Relaxed structures: Al0.1875Ga0.8125N/GaN on GaN(0001)

Each layer is strained to the substrate's lattice, and an alloy is one quasirandom cell.

A superlattice of the two layers (Al4Ga44N48), relaxed in r2SCAN:
96
Lattice="6.364 0 0 -3.182 5.5114 0 0 0 30.9456" pbc="T T T"
N 0 1.838 0.636
N 3.182 1.879 0.655
N -1.627 4.572 0.655
N 1.627 4.572 0.655
Ga 1.592 0.918 1.268
Ga 4.772 0.918 1.268
Ga 0 3.676 1.27
Al 3.182 3.675 1.265
N 1.591 0.918 3.217
N 4.773 0.918 3.217
N 0 3.675 3.221
N 3.182 3.676 3.163
Ga 3.182 1.844 3.838
Ga -1.598 4.591 3.844
Ga 1.598 4.591 3.844
Ga 0 1.836 3.85
N 0 1.836 5.799
N 3.182 1.838 5.788
N -1.593 4.595 5.799
N 1.593 4.595 5.799
Ga 1.593 0.922 6.437
Ga 4.771 0.922 6.437
Ga 0 3.674 6.43
Ga 3.182 3.672 6.432
N 1.594 0.958 8.4
N 4.77 0.958 8.4
N 0 3.636 8.382
N 3.182 3.632 8.376
Al 0 1.835 8.978
Al 3.182 1.838 8.989
Ga -1.594 4.592 8.993
Ga 1.594 4.592 8.993
N 0 1.836 10.864
N 3.182 1.878 10.884
N -1.626 4.572 10.941
N 1.626 4.572 10.941
Ga 1.592 0.925 11.528
Ga 4.772 0.925 11.528
Ga 0 3.667 11.536
Al 3.182 3.666 11.531
N 3.182 3.669 13.425
N 1.591 0.921 13.477
N 4.773 0.921 13.477
N 0 3.67 13.483
Ga 0 1.835 14.115
Ga 3.182 1.843 14.106
Ga -1.598 4.588 14.099
Ga 1.598 4.588 14.099
N 0 1.836 16.063
N 3.182 1.839 16.057
N -1.594 4.591 16.052
N 1.594 4.591 16.052
Ga 1.592 0.917 16.692
Ga 4.772 0.917 16.692
Ga 0 3.675 16.689
Ga 3.182 3.674 16.695
N 1.592 0.918 18.643
N 4.772 0.918 18.643
N 0 3.675 18.642
N 3.182 3.674 18.645
Ga 0 1.837 19.277
Ga 3.182 1.837 19.279
Ga -1.591 4.593 19.279
Ga 1.591 4.593 19.279
N 0 1.837 21.229
N 3.182 1.837 21.23
N -1.591 4.593 21.23
N 1.591 4.593 21.23
Ga 1.591 0.919 21.865
Ga 4.773 0.919 21.865
Ga 0 3.674 21.865
Ga 3.182 3.674 21.865
N 1.59 0.919 23.818
N 4.774 0.919 23.818
N 0 3.674 23.818
N 3.182 3.675 23.818
Ga 0 1.837 24.457
Ga 3.182 1.837 24.454
Ga -1.591 4.593 24.454
Ga 1.591 4.593 24.454
N 0 1.837 26.412
N 3.182 1.837 26.407
N -1.59 4.594 26.407
N 1.59 4.594 26.407
Ga 1.592 0.918 27.048
Ga 4.772 0.918 27.048
Ga 0 3.676 27.048
Ga 3.182 3.675 27.042
N 1.593 0.917 29.004
N 4.771 0.917 29.004
N 0 3.678 29.004
N 3.182 3.675 28.993
Ga 0 1.838 29.634
Ga 3.182 1.841 29.642
Ga -1.594 4.591 29.642
Ga 1.594 4.591 29.642
